Relaxed point defects in Ta3Ge (I-4)

Each is one defect in a periodic cell, named by the atoms that it adds and removes. Nearby atoms may have rearranged, and its site needn't be the most stable one. Unless it was free, the lattice is the bulk crystal's, which may come from another functional.

One interstitial Ne atom (Ge16NeTa48), relaxed in r2SCAN with the lattice free:
65
Lattice="0.0001 -0.0002 10.4277 0 -10.3567 0.0002 10.3569 0 0.0001" pbc="T T T"
Ta 7.219 -8.107 0.03
Ta 2.196 -7.169 0.036
Ta 8.167 -3.195 0.037
Ta 3.143 -2.258 0.03
Ta 9.495 -6.192 0.092
Ta 0.867 -4.173 0.092
Ta 0.128 -8.834 1.213
Ge 4.935 -7.319 1.206
Ge 5.428 -3.045 1.206
Ta 10.235 -1.531 1.213
Ge 8.223 -10.114 1.392
Ta 6.708 -5.307 1.385
Ta 3.654 -5.057 1.385
Ge 2.14 -0.25 1.392
Ta 1.012 -6.047 2.506
Ta 9.35 -4.318 2.506
Ta 2.927 -8.323 2.569
Ta 8.373 -7.375 2.562
Ta 1.99 -2.99 2.562
Ta 7.435 -2.042 2.569
Ta 6.06 -9.333 2.663
Ta 4.303 -1.032 2.663
Ge 0.23 -8.181 3.816
Ta 5.064 -6.674 3.823
Ta 5.299 -3.69 3.823
Ge 10.132 -2.184 3.817
Ta 8.869 -10.258 3.992
Ge 7.347 -5.415 3.999
Ge 3.015 -4.95 3.999
Ta 1.493 -0.107 3.992
Ta 3.997 -9.38 4.814
Ta 6.364 -0.985 4.814
Ta 7.203 -8.119 5.141
Ta 3.16 -2.246 5.14
Ta 2.182 -7.155 5.266
Ta 9.481 -6.191 5.324
Ta 0.881 -4.174 5.324
Ta 8.18 -3.21 5.267
Ta 0.125 -8.872 6.432
Ge 4.928 -7.395 6.413
Ge 5.435 -2.97 6.413
Ta 10.238 -1.492 6.432
Ne 5.181 -0.003 6.514
Ge 8.147 -10.108 6.613
Ta 6.67 -5.305 6.594
Ta 3.693 -5.061 6.594
Ge 2.215 -0.257 6.612
Ta 1.011 -6.061 7.702
Ta 9.351 -4.304 7.702
Ta 8.387 -7.362 7.76
Ta 1.975 -3.003 7.76
Ta 2.939 -8.339 7.885
Ta 7.423 -2.026 7.886
Ta 6.163 -9.176 8.212
Ta 4.2 -1.188 8.212
Ge 0.235 -8.195 9.027
Ta 5.078 -6.673 9.034
Ta 5.284 -3.692 9.034
Ge 10.127 -2.17 9.027
Ta 8.868 -10.243 9.203
Ge 7.361 -5.41 9.21
Ge 3.001 -4.955 9.21
Ta 1.495 -0.121 9.203
Ta 4.153 -9.483 10.363
Ta 6.209 -0.882 10.363
